Relaxed structures from a DFT study of O on Si's site at the antiphase boundary on (110) in SiC (F-43m)

They can include metastable forms and reference structures, such as a clean host or a free molecule. Learned potentials proposed many of the starting structures, and made any amorphous part.

A guest at one site (C176OSi175), relaxed in r2SCAN:
352
Lattice="6.1609 -8.7129 0 6.1609 8.7129 0 0 0 34.0665" pbc="T T T"
Si 4.62 -6.327 0.686
Si 7.7 -6.327 0.727
C 6.161 -5.239 0.705
Si 1.539 -1.969 0.684
Si 4.62 -1.971 0.685
Si 7.7 -1.972 0.685
Si 10.78 -1.971 0.685
C 3.078 -0.877 0.697
C 6.159 -0.881 0.689
C 9.24 -0.881 0.689
Si 4.619 2.386 0.686
Si 7.7 2.386 0.679
C 3.078 3.473 0.705
C 6.159 3.475 0.687
C 9.241 3.475 0.687
C 6.161 7.836 0.697
Si 6.161 -8.499 2.247
Si 3.081 -4.149 2.231
C 4.623 -3.064 2.216
C 7.7 -3.06 2.222
Si 3.078 0.214 2.247
Si 6.159 0.213 2.231
Si 9.241 0.213 2.231
C 4.617 1.301 2.221
C 7.7 1.299 2.212
C 10.782 1.301 2.221
Si 6.158 4.564 2.231
C 4.616 5.649 2.216
C 7.7 5.65 2.213
Si 6.164 -4.152 2.252
Si 9.236 -4.152 2.252
C 1.539 1.303 2.301
Si 1.539 -1.974 3.743
Si 4.62 -1.969 3.739
Si 7.7 -1.964 3.748
Si 10.779 -1.969 3.739
Si 7.7 2.387 3.745
Si 4.623 -6.327 3.758
C 6.16 -5.238 3.823
C 3.081 -0.889 3.778
C 6.158 -0.879 3.781
C 9.241 -0.879 3.781
Si 4.616 2.386 3.758
C 3.078 3.475 3.823
C 6.157 3.47 3.783
C 9.242 3.47 3.783
C 6.158 7.824 3.778
Si 7.7 -6.317 3.883
C 4.615 -3.052 5.245
C 7.7 5.644 5.249
C 4.624 5.661 5.245
Si 6.132 -8.543 5.344
Si 3.082 -4.144 5.33
C 7.7 -3.049 5.26
Si 3.107 0.17 5.344
Si 6.16 0.216 5.333
Si 9.239 0.216 5.333
C 4.615 1.293 5.269
C 7.7 1.295 5.256
C 10.785 1.293 5.269
Si 6.157 4.569 5.33
Si 6.164 -4.124 5.356
Si 9.236 -4.124 5.356
C 1.539 1.194 5.427
Si 4.615 -6.334 6.79
Si 1.539 -1.998 6.771
Si 4.629 -1.99 6.772
Si 7.7 -1.97 6.776
Si 10.77 -1.99 6.772
Si 4.624 2.378 6.79
Si 7.7 2.372 6.78
C 3.091 -0.92 6.908
C 6.16 -0.885 6.908
C 9.24 -0.885 6.908
O 1.539 1.686 6.856
C 6.176 3.47 6.911
C 9.223 3.47 6.911
C 6.147 7.793 6.908
C 5.946 -5.055 6.97
C 3.293 3.658 6.97
Si 1.539 0.876 8.338
C 6.161 -4.545 8.381
C 3.072 -0.198 8.367
C 6.158 -0.2 8.391
C 9.242 -0.2 8.391
C 3.077 4.168 8.381
C 6.157 4.153 8.387
C 9.242 4.153 8.387
C 6.166 8.515 8.367
Si 7.7 -3.453 8.512
Si 4.611 -3.448 8.521
Si 4.616 0.89 8.517
Si 7.7 0.892 8.522
Si 10.783 0.89 8.517
Si 7.7 5.248 8.521
Si 4.627 5.265 8.521
Si 6.158 -5.657 9.936
C 1.539 1.967 9.888
Si 3.08 3.055 9.936
C 4.611 -2.37 10.042
C 7.7 -2.376 10.04
Si 3.072 -1.289 9.959
Si 6.158 -1.297 9.968
Si 9.241 -1.296 9.968
C 4.618 1.975 10.036
C 7.7 1.977 10.043
C 10.781 1.975 10.036
Si 6.159 3.056 9.967
Si 9.24 3.056 9.967
C 4.627 6.343 10.042
C 7.7 6.335 10.039
Si 6.166 7.424 9.959
C 6.162 -4.564 11.498
Si 4.619 -3.472 11.547
Si 7.7 -3.474 11.544
C 3.077 -0.194 11.504
C 6.159 -0.2 11.518
C 9.24 -0.2 11.518
Si 1.539 0.89 11.479
Si 4.619 0.887 11.55
Si 10.78 0.887 11.55
C 3.077 4.149 11.498
C 6.159 4.154 11.516
C 9.24 4.154 11.516
Si 4.62 5.241 11.547
C 6.162 8.518 11.504
Si 7.7 0.885 11.556
Si 7.7 5.242 11.551
C 1.539 1.975 13.036
Si 6.159 -5.65 13.054
C 4.619 -2.382 13.08
C 7.7 -2.385 13.081
Si 3.077 -1.291 13.06
Si 6.16 -1.295 13.068
Si 9.239 -1.295 13.068
C 4.619 1.975 13.083
C 7.7 1.975 13.088
C 10.78 1.975 13.083
Si 3.079 3.063 13.054
Si 6.159 3.062 13.069
Si 9.24 3.062 13.069
C 4.619 6.331 13.08
C 7.7 6.333 13.082
Si 6.161 7.422 13.06
C 6.16 -4.561 14.604
Si 4.619 -3.47 14.616
Si 7.7 -3.471 14.616
C 3.079 -0.202 14.605
C 6.159 -0.204 14.613
C 9.24 -0.204 14.613
Si 1.539 0.888 14.592
Si 4.62 0.887 14.617
Si 7.7 0.886 14.621
Si 10.779 0.887 14.617
C 3.078 4.151 14.604
C 6.16 4.154 14.613
C 9.239 4.154 14.613
Si 4.619 5.243 14.616
Si 7.7 5.244 14.618
C 6.159 8.511 14.605
C 1.539 1.974 16.14
Si 6.159 -5.65 16.151
C 4.619 -2.382 16.155
C 7.7 -2.383 16.156
Si 3.078 -1.292 16.153
Si 6.159 -1.294 16.157
Si 9.24 -1.294 16.157
C 4.619 1.974 16.156
C 7.7 1.974 16.159
C 10.78 1.974 16.156
Si 3.079 3.063 16.151
Si 6.16 3.064 16.158
Si 9.239 3.064 16.158
C 4.619 6.331 16.155
C 7.7 6.332 16.156
Si 6.16 7.421 16.153
C 6.159 -4.561 17.699
Si 4.619 -3.47 17.695
Si 7.7 -3.471 17.695
C 3.079 -0.203 17.7
C 6.159 -0.204 17.703
C 9.24 -0.204 17.703
Si 1.539 0.887 17.687
Si 4.619 0.887 17.695
Si 7.7 0.886 17.697
Si 10.78 0.887 17.695
C 3.079 4.152 17.699
C 6.159 4.153 17.703
C 9.24 4.153 17.703
Si 4.619 5.243 17.695
Si 7.7 5.244 17.696
C 6.159 8.51 17.7
Si 6.159 -5.651 19.246
C 4.619 -2.383 19.231
C 7.7 -2.384 19.232
Si 3.079 -1.294 19.247
Si 6.159 -1.295 19.249
Si 9.24 -1.295 19.249
C 1.539 1.973 19.226
C 4.619 1.974 19.232
C 7.7 1.974 19.233
C 10.78 1.974 19.232
Si 3.079 3.062 19.246
Si 6.159 3.062 19.249
Si 9.24 3.062 19.249
C 4.619 6.33 19.231
C 7.7 6.331 19.232
Si 6.159 7.419 19.247
C 6.159 -4.559 20.802
Si 4.619 -3.471 20.767
Si 7.7 -3.472 20.767
C 3.079 -0.202 20.802
C 6.159 -0.203 20.803
C 9.24 -0.203 20.803
Si 1.539 0.885 20.764
Si 4.619 0.885 20.767
Si 7.7 0.885 20.768
Si 10.78 0.885 20.767
C 3.079 4.154 20.802
C 6.159 4.154 20.803
C 9.24 4.154 20.803
Si 4.619 5.242 20.767
Si 7.7 5.242 20.767
C 6.159 8.511 20.802
C 4.619 -2.381 22.283
C 7.7 -2.381 22.283
C 1.539 1.976 22.282
C 4.619 1.976 22.283
C 7.7 1.976 22.284
C 10.78 1.976 22.283
C 4.619 6.332 22.283
C 7.7 6.333 22.283
Si 6.159 -5.655 22.357
Si 3.079 -1.298 22.357
Si 6.159 -1.298 22.358
Si 9.24 -1.298 22.358
Si 3.079 3.058 22.357
Si 6.159 3.058 22.358
Si 9.24 3.058 22.358
Si 6.159 7.415 22.357
Si 4.619 -3.461 23.81
Si 7.7 -3.461 23.811
Si 1.539 0.896 23.81
Si 4.619 0.896 23.81
Si 7.7 0.895 23.81
Si 10.78 0.896 23.81
Si 4.619 5.252 23.81
Si 7.7 5.252 23.81
C 6.159 -4.555 23.941
C 3.079 -0.198 23.941
C 6.159 -0.199 23.941
C 9.24 -0.199 23.941
C 3.079 4.158 23.941
C 6.159 4.158 23.941
C 9.24 4.158 23.941
C 6.159 8.515 23.941
C 6.159 -5.242 25.43
C 3.079 -0.885 25.429
C 6.16 -0.886 25.429
C 9.24 -0.886 25.429
C 3.079 3.471 25.43
C 6.16 3.471 25.429
C 9.24 3.471 25.429
C 6.16 7.828 25.429
Si 4.619 -6.336 25.56
Si 7.7 -6.336 25.561
Si 1.539 -1.979 25.559
Si 4.619 -1.979 25.56
Si 7.7 -1.98 25.56
Si 10.78 -1.979 25.56
Si 4.619 2.377 25.56
Si 7.7 2.377 25.559
Si 6.159 -8.498 27.013
Si 3.079 -4.142 27.012
Si 6.16 -4.143 27.014
Si 9.24 -4.143 27.014
Si 3.079 0.215 27.013
Si 6.16 0.214 27.012
Si 9.24 0.214 27.012
Si 6.16 4.571 27.012
C 4.619 -3.06 27.087
C 7.7 -3.06 27.087
C 1.539 1.297 27.09
C 4.619 1.297 27.087
C 7.7 1.297 27.086
C 10.78 1.297 27.087
C 4.619 5.653 27.087
C 7.7 5.654 27.086
Si 4.619 -6.326 28.603
Si 7.7 -6.326 28.608
C 6.159 -5.238 28.569
Si 1.539 -1.969 28.602
Si 4.619 -1.969 28.603
Si 7.7 -1.97 28.603
Si 10.78 -1.969 28.603
C 3.079 -0.881 28.568
C 6.16 -0.882 28.566
C 9.24 -0.882 28.566
Si 4.62 2.387 28.603
Si 7.7 2.387 28.601
C 3.079 3.475 28.569
C 6.16 3.475 28.566
C 9.24 3.475 28.566
C 6.16 7.832 28.568
Si 6.159 -8.502 30.124
Si 3.079 -4.146 30.12
Si 6.16 -4.147 30.125
Si 9.24 -4.147 30.125
C 4.619 -3.058 30.138
C 7.7 -3.058 30.139
Si 3.079 0.211 30.124
Si 6.16 0.21 30.121
Si 9.24 0.21 30.121
C 1.539 1.3 30.147
C 4.62 1.299 30.138
C 7.7 1.299 30.136
C 10.78 1.299 30.138
Si 6.16 4.567 30.12
C 4.619 5.655 30.138
C 7.7 5.656 30.137
Si 4.619 -6.327 31.675
Si 7.7 -6.327 31.689
C 6.16 -5.237 31.673
Si 1.539 -1.969 31.674
Si 4.619 -1.97 31.675
Si 7.7 -1.971 31.675
Si 10.78 -1.97 31.675
C 3.079 -0.879 31.67
C 6.16 -0.881 31.666
C 9.24 -0.881 31.666
Si 4.62 2.386 31.675
Si 7.7 2.386 31.671
C 3.079 3.475 31.673
C 6.16 3.476 31.665
C 9.24 3.476 31.665
C 6.16 7.834 31.67
Si 6.16 -8.503 33.219
Si 3.079 -4.147 33.211
Si 6.161 -4.149 33.221
Si 9.239 -4.149 33.221
C 4.62 -3.058 33.213
C 7.7 -3.059 33.215
Si 3.079 0.21 33.219
Si 6.16 0.209 33.211
Si 9.24 0.209 33.211
C 1.539 1.299 33.24
C 4.619 1.298 33.214
C 7.7 1.298 33.209
C 10.78 1.298 33.214
Si 6.16 4.566 33.211
C 4.619 5.654 33.213
C 7.7 5.656 33.211

A guest at one site (C176OSi175), relaxed in r2SCAN:
352
Lattice="6.1609 -8.7129 0 6.1609 8.7129 0 0 0 34.0665" pbc="T T T"
Si 4.601 -6.339 0.675
Si 7.677 -6.342 0.671
C 6.141 -5.249 0.682
Si 1.52 -1.982 0.672
Si 4.601 -1.981 0.672
Si 7.682 -1.983 0.678
Si 10.759 -1.987 0.679
C 3.06 -0.892 0.678
C 6.142 -0.892 0.683
C 9.222 -0.894 0.684
Si 4.601 2.373 0.677
Si 7.683 2.374 0.675
C 3.057 3.459 0.686
C 6.142 3.462 0.682
C 9.222 3.464 0.679
C 6.137 7.816 0.678
Si 6.131 -8.525 2.225
Si 3.06 -4.156 2.222
Si 6.139 -4.159 2.229
Si 9.214 -4.169 2.235
C 4.602 -3.072 2.203
C 7.68 -3.074 2.213
Si 3.056 0.199 2.225
Si 6.142 0.198 2.228
Si 9.221 0.195 2.23
C 1.51 1.281 2.2
C 4.6 1.286 2.214
C 7.682 1.286 2.211
C 10.759 1.286 2.211
Si 6.139 4.552 2.226
C 4.591 5.628 2.213
C 7.679 5.642 2.205
Si 4.598 -6.332 3.742
Si 7.666 -6.341 3.747
Si 1.516 -1.979 3.737
Si 4.601 -1.98 3.732
Si 7.682 -1.99 3.749
Si 4.598 2.373 3.749
Si 7.681 2.379 3.742
C 6.135 -5.245 3.788
Si 10.737 -2.017 3.756
C 3.066 -0.901 3.766
C 6.144 -0.897 3.781
C 9.218 -0.901 3.786
C 3.049 3.445 3.793
C 6.139 3.463 3.781
C 9.219 3.468 3.777
C 6.112 7.788 3.769
C 1.505 1.132 5.088
C 4.597 -3.058 5.246
Si 6.119 -8.521 5.313
Si 3.058 -4.141 5.325
Si 6.141 -4.147 5.342
C 7.681 -3.083 5.268
Si 3.07 0.202 5.329
Si 6.149 0.202 5.331
Si 9.224 0.207 5.33
C 4.607 1.288 5.266
C 7.684 1.288 5.256
C 10.757 1.295 5.255
Si 6.14 4.558 5.334
C 4.568 5.593 5.294
C 7.676 5.65 5.253
Si 9.162 -4.233 5.379
Si 4.586 -6.331 6.776
Si 1.531 -1.97 6.771
Si 4.612 -1.979 6.77
Si 7.699 -1.989 6.782
Si 10.772 -1.983 6.785
Si 4.665 2.336 6.808
Si 7.688 2.37 6.779
C 3.078 -0.883 6.91
C 6.162 -0.896 6.914
C 9.237 -0.889 6.91
C 6.16 3.473 6.914
C 9.203 3.479 6.907
C 6.156 7.838 6.892
C 5.939 -5.078 6.966
C 3.061 3.323 7.088
O 2.042 2.218 7.242
C 0.096 -0.072 8.305
C 6.163 -4.551 8.383
C 3.11 -0.175 8.384
C 6.201 -0.218 8.405
C 9.274 -0.196 8.391
Si 1.686 1.048 8.424
C 3.098 4.146 8.426
C 6.173 4.159 8.394
C 9.243 4.162 8.385
Si 7.716 -3.47 8.521
Si 4.615 -3.445 8.52
Si 4.675 0.875 8.54
Si 7.727 0.892 8.525
Si 10.808 0.92 8.506
Si 4.639 5.257 8.523
Si 7.708 5.264 8.517
Si 6.214 7.48 9.939
Si 6.173 -5.644 9.963
C 4.631 -2.365 10.045
C 7.727 -2.381 10.047
Si 3.095 -1.274 9.965
Si 6.187 -1.304 9.978
Si 9.265 -1.288 9.968
C 1.569 2.005 10.012
C 7.719 1.981 10.046
C 10.798 1.987 10.04
Si 3.115 3.078 10.006
Si 6.181 3.064 9.974
Si 9.255 3.067 9.968
C 4.662 6.371 10.026
C 7.72 6.356 10.035
C 4.646 1.98 10.053
C 6.18 -4.547 11.517
C 3.098 -0.186 11.521
C 6.181 -0.199 11.526
C 9.261 -0.193 11.522
Si 1.562 0.906 11.536
C 3.114 4.178 11.537
C 6.183 4.169 11.52
C 9.256 4.167 11.518
C 6.184 8.535 11.514
Si 4.636 -3.46 11.556
Si 7.724 -3.463 11.562
Si 4.643 0.891 11.564
Si 7.72 0.891 11.56
Si 10.798 0.898 11.554
Si 4.655 5.271 11.553
Si 7.719 5.261 11.552
Si 6.178 -5.639 13.07
C 4.637 -2.373 13.091
C 7.72 -2.374 13.094
Si 3.097 -1.282 13.073
Si 6.179 -1.288 13.078
Si 9.259 -1.284 13.075
C 1.561 1.991 13.077
C 4.641 1.984 13.094
C 7.718 1.983 13.091
C 10.798 1.986 13.088
Si 3.105 3.078 13.081
Si 6.18 3.074 13.075
Si 9.256 3.073 13.073
C 4.643 6.348 13.09
C 7.719 6.344 13.088
Si 6.182 7.436 13.069
C 6.176 -4.551 14.617
Si 4.635 -3.461 14.625
Si 7.717 -3.462 14.628
C 3.096 -0.193 14.617
C 6.177 -0.195 14.621
C 9.257 -0.194 14.619
Si 1.557 0.899 14.617
Si 4.637 0.895 14.628
Si 7.716 0.895 14.627
Si 10.796 0.897 14.624
C 3.098 4.164 14.624
C 6.177 4.164 14.618
C 9.256 4.163 14.618
Si 4.638 5.255 14.625
Si 7.716 5.254 14.623
C 6.178 8.523 14.614
Si 6.174 -5.642 16.162
C 4.633 -2.375 16.163
C 7.714 -2.375 16.165
Si 3.093 -1.284 16.162
Si 6.174 -1.286 16.165
Si 9.254 -1.285 16.164
C 1.554 1.983 16.159
C 4.634 1.982 16.165
C 7.714 1.982 16.164
C 10.794 1.983 16.162
Si 3.095 3.072 16.165
Si 6.174 3.072 16.164
Si 9.254 3.071 16.163
C 4.635 6.341 16.163
C 7.714 6.34 16.162
Si 6.175 7.43 16.16
C 6.171 -4.554 17.707
Si 4.631 -3.464 17.701
Si 7.712 -3.464 17.702
C 3.091 -0.197 17.707
C 6.171 -0.197 17.709
C 9.252 -0.197 17.708
Si 1.551 0.893 17.698
Si 4.631 0.893 17.702
Si 7.711 0.893 17.702
Si 10.792 0.893 17.7
C 3.091 4.16 17.709
C 6.171 4.16 17.708
C 9.251 4.16 17.707
Si 7.711 5.25 17.7
Si 4.632 5.25 17.701
C 6.172 8.517 17.706
C 4.628 -2.378 19.236
C 7.709 -2.378 19.237
C 1.548 1.979 19.235
C 4.629 1.979 19.237
C 7.709 1.979 19.236
C 10.789 1.979 19.236
C 4.629 6.336 19.236
C 7.709 6.335 19.235
Si 6.169 -5.646 19.252
Si 3.088 -1.29 19.252
Si 6.169 -1.29 19.253
Si 9.249 -1.29 19.253
Si 3.088 3.067 19.253
Si 6.169 3.067 19.253
Si 9.249 3.067 19.252
Si 6.169 7.424 19.251
C 6.166 -4.555 20.806
Si 4.626 -3.468 20.77
Si 7.706 -3.468 20.771
C 3.085 -0.199 20.805
C 6.166 -0.199 20.806
C 9.246 -0.199 20.806
Si 1.545 0.888 20.769
Si 4.626 0.888 20.77
Si 7.706 0.888 20.77
Si 10.786 0.888 20.77
C 3.085 4.158 20.806
C 6.166 4.158 20.806
C 9.246 4.158 20.806
Si 4.626 5.245 20.77
Si 7.706 5.245 20.769
C 6.166 8.514 20.805
C 4.623 -2.379 22.284
C 7.703 -2.379 22.285
C 1.542 1.978 22.284
C 4.623 1.978 22.285
C 7.703 1.978 22.285
C 10.784 1.978 22.284
C 4.623 6.334 22.284
C 7.703 6.334 22.284
Si 6.163 -5.653 22.358
Si 3.083 -1.297 22.358
Si 6.163 -1.297 22.359
Si 9.243 -1.297 22.359
Si 3.083 3.06 22.359
Si 6.163 3.06 22.359
Si 9.243 3.06 22.359
Si 6.163 7.416 22.358
Si 4.62 -3.461 23.809
Si 7.701 -3.462 23.81
Si 1.54 0.895 23.809
Si 4.62 0.895 23.81
Si 7.701 0.895 23.81
Si 10.781 0.895 23.809
Si 4.62 5.251 23.81
Si 7.701 5.251 23.809
C 6.16 -4.556 23.94
C 3.08 -0.199 23.939
C 6.16 -0.199 23.94
C 9.241 -0.199 23.94
C 3.08 4.157 23.94
C 6.16 4.158 23.94
C 9.241 4.157 23.94
C 6.16 8.514 23.939
C 6.157 -5.245 25.426
C 3.077 -0.888 25.426
C 6.157 -0.888 25.426
C 9.237 -0.888 25.426
C 3.077 3.468 25.426
C 6.157 3.468 25.426
C 9.238 3.468 25.426
C 6.157 7.825 25.426
Si 4.617 -6.338 25.557
Si 7.697 -6.338 25.557
Si 1.536 -1.982 25.557
Si 4.617 -1.982 25.557
Si 7.697 -1.982 25.558
Si 10.777 -1.982 25.557
Si 4.616 2.374 25.557
Si 7.697 2.374 25.557
Si 6.154 -8.503 27.008
Si 3.074 -4.147 27.008
Si 6.154 -4.147 27.008
Si 9.235 -4.147 27.008
Si 3.074 0.21 27.007
Si 6.154 0.21 27.008
Si 9.235 0.21 27.008
Si 6.154 4.566 27.008
C 4.614 -3.065 27.081
C 7.694 -3.065 27.082
C 1.533 1.292 27.081
C 4.614 1.292 27.082
C 7.695 1.292 27.082
C 10.775 1.291 27.081
C 4.614 5.648 27.082
C 7.694 5.648 27.081
Si 4.611 -6.332 28.597
Si 7.692 -6.332 28.596
C 6.151 -5.245 28.56
Si 1.531 -1.975 28.596
Si 4.611 -1.975 28.596
Si 7.692 -1.976 28.597
Si 10.772 -1.976 28.597
C 3.071 -0.888 28.559
C 6.152 -0.888 28.56
C 9.232 -0.888 28.561
Si 4.611 2.381 28.597
Si 7.692 2.381 28.597
C 3.071 3.468 28.561
C 6.152 3.468 28.56
C 9.232 3.468 28.56
C 6.151 7.824 28.56
Si 6.148 -8.511 30.113
Si 3.068 -4.154 30.113
Si 6.149 -4.154 30.114
Si 9.229 -4.154 30.115
C 4.609 -3.066 30.129
C 7.689 -3.066 30.131
Si 3.068 0.203 30.113
Si 6.149 0.203 30.115
Si 9.229 0.202 30.115
C 1.528 1.29 30.128
C 4.609 1.291 30.13
C 7.689 1.291 30.13
C 10.769 1.291 30.13
Si 6.149 4.559 30.114
C 4.608 5.646 30.131
C 7.689 5.647 30.129
Si 4.606 -6.336 31.666
Si 7.685 -6.337 31.664
C 6.146 -5.246 31.658
Si 1.525 -1.98 31.664
Si 4.606 -1.979 31.664
Si 7.686 -1.98 31.667
Si 10.766 -1.981 31.667
C 3.066 -0.89 31.656
C 6.146 -0.89 31.659
C 9.227 -0.891 31.659
Si 4.606 2.377 31.667
Si 7.687 2.377 31.666
C 3.065 3.466 31.66
C 6.146 3.466 31.658
C 9.227 3.467 31.657
C 6.145 7.822 31.657
Si 6.142 -8.517 33.202
Si 3.063 -4.157 33.202
Si 6.143 -4.158 33.204
Si 9.223 -4.16 33.207
C 4.603 -3.068 33.201
C 7.684 -3.069 33.205
Si 3.062 0.198 33.202
Si 6.144 0.199 33.204
Si 9.224 0.198 33.205
C 1.521 1.285 33.199
C 4.603 1.287 33.204
C 7.685 1.287 33.203
C 10.764 1.287 33.203
Si 6.144 4.554 33.204
C 4.602 5.641 33.205
C 7.684 5.644 33.201
